Relaxed structures from a DFT study of the reaction Cu(iPr-amd)* → Cu(CH3CH(CH2)NC(CH3)NCH(CH3)CH3)* + H* on Al-terminated θ-CuAl2(001) precovered with 3.8 CH3 per nm²

They can include metastable forms and reference structures, such as a clean host or a free molecule. Learned potentials proposed many of the starting structures, and made any amorphous part.

A slab (Al80C7Cu30H21), relaxed in rev-vdW-DF2 with the first 60 atoms held:
138
Lattice="13.5152 0 0 0 13.5152 0 0 0 25" pbc="T T F"
Al 2.275 0.068 6
Al 5.474 0.428 6
Al 13.447 2.275 6
Al 3.131 2.635 6
Al 7.681 2.771 6
Al 10.88 3.131 6
Al 5.338 4.978 6
Al 8.537 5.338 6
Al 13.087 5.474 6
Al 2.771 5.834 6
Al 10.744 7.681 6
Al 0.428 8.041 6
Al 4.978 8.177 6
Al 8.177 8.537 6
Al 2.635 10.384 6
Al 5.834 10.744 6
Al 10.384 10.88 6
Al 0.068 11.24 6
Al 8.041 13.087 6
Al 11.24 13.447 6
Cu 0 0 7.218
Cu 9.461 1.352 7.218
Cu 5.406 2.703 7.218
Cu 1.352 4.055 7.218
Cu 10.812 5.406 7.218
Cu 6.758 6.758 7.218
Cu 2.703 8.109 7.218
Cu 12.164 9.461 7.218
Cu 8.109 10.812 7.218
Cu 4.055 12.164 7.218
Al 3.987 0.924 8.435
Al 7.186 1.284 8.435
Al 11.736 1.419 8.435
Al 1.419 1.779 8.435
Al 9.393 3.627 8.435
Al 12.591 3.987 8.435
Al 3.627 4.122 8.435
Al 6.826 4.482 8.435
Al 1.284 6.33 8.435
Al 4.482 6.69 8.435
Al 9.033 6.826 8.435
Al 12.232 7.186 8.435
Al 6.69 9.033 8.435
Al 9.889 9.393 8.435
Al 0.924 9.529 8.435
Al 4.122 9.889 8.435
Al 12.096 11.736 8.435
Al 1.779 12.096 8.435
Al 6.33 12.232 8.435
Al 9.529 12.591 8.435
Cu 0 0 9.653
Cu 9.461 1.352 9.653
Cu 5.406 2.703 9.653
Cu 1.352 4.055 9.653
Cu 10.812 5.406 9.653
Cu 6.758 6.758 9.653
Cu 2.703 8.109 9.653
Cu 12.164 9.461 9.653
Cu 8.109 10.812 9.653
Cu 4.055 12.164 9.653
Al 2.311 0.142 10.743
Al 8.5 5.258 10.736
Al 2.865 5.783 10.727
Al 7.955 13.132 10.729
Al 13.094 5.425 10.828
Al 10.67 7.687 10.774
Al 0.431 7.995 10.791
Al 5 8.177 10.817
Al 2.673 10.398 10.845
Al 5.843 10.737 10.805
Al 10.383 10.932 10.784
Al 0.118 11.245 10.793
Al 11.24 13.501 10.831
Al 5.413 0.486 10.916
Al 13.424 2.287 10.895
Al 3.183 2.692 10.911
Al 7.629 2.707 10.911
Al 10.905 3.115 10.893
Al 5.408 4.919 10.92
Al 8.101 8.531 10.897
Cu 13.472 0.026 12.136
Cu 9.444 1.377 12.133
Cu 1.367 4.024 12.132
Cu 10.866 5.371 12.131
Cu 6.728 6.74 12.139
Cu 2.738 8.152 12.113
Cu 12.178 9.463 12.107
Cu 8.077 10.748 12.135
Cu 4.093 12.181 12.126
Cu 5.405 2.701 12.288
Al 1.668 1.639 12.973
Al 9.147 3.763 12.971
Al 1.38 6.355 13.024
Al 4.36 6.463 12.974
Al 9.024 6.756 13.048
Al 12.329 7.217 13.012
Al 9.886 9.27 13.035
Al 4.393 9.831 13.02
Al 11.997 11.706 13.021
Al 6.459 12.45 12.969
Al 9.438 12.564 13.022
Al 0.975 9.65 13.06
Al 1.819 12.155 13.077
Al 11.5 0.87 13.485
Al 12.833 4.536 13.486
Al 4.238 0.761 13.588
Al 7.328 1.53 13.577
Al 3.483 3.872 13.579
Al 6.572 4.633 13.589
Al 6.915 8.896 13.551
C 11.578 1.154 15.446
C 7.682 1.602 15.547
C 3.134 3.783 15.549
C 12.756 4.272 15.451
C 7.118 8.862 15.536
C 4.334 0.417 15.56
C 6.485 4.969 15.561
H 8.142 0.645 15.847
H 12.613 1.2 15.817
H 11.046 2.057 15.773
H 8.372 2.411 15.83
H 2.45 2.967 15.829
H 13.289 3.373 15.786
H 11.721 4.229 15.822
H 5.148 13.246 15.837
H 11.087 0.286 15.913
H 2.669 4.734 15.857
H 13.246 5.145 15.91
H 7.425 5.462 15.863
H 5.652 5.626 15.851
H 8.078 8.458 15.89
H 7.014 9.89 15.922
H 3.381 13.47 15.868
H 6.308 8.255 15.973
H 4.455 1.346 16.134
H 6.755 1.721 16.125
H 4.064 3.665 16.122
H 6.402 4.032 16.13
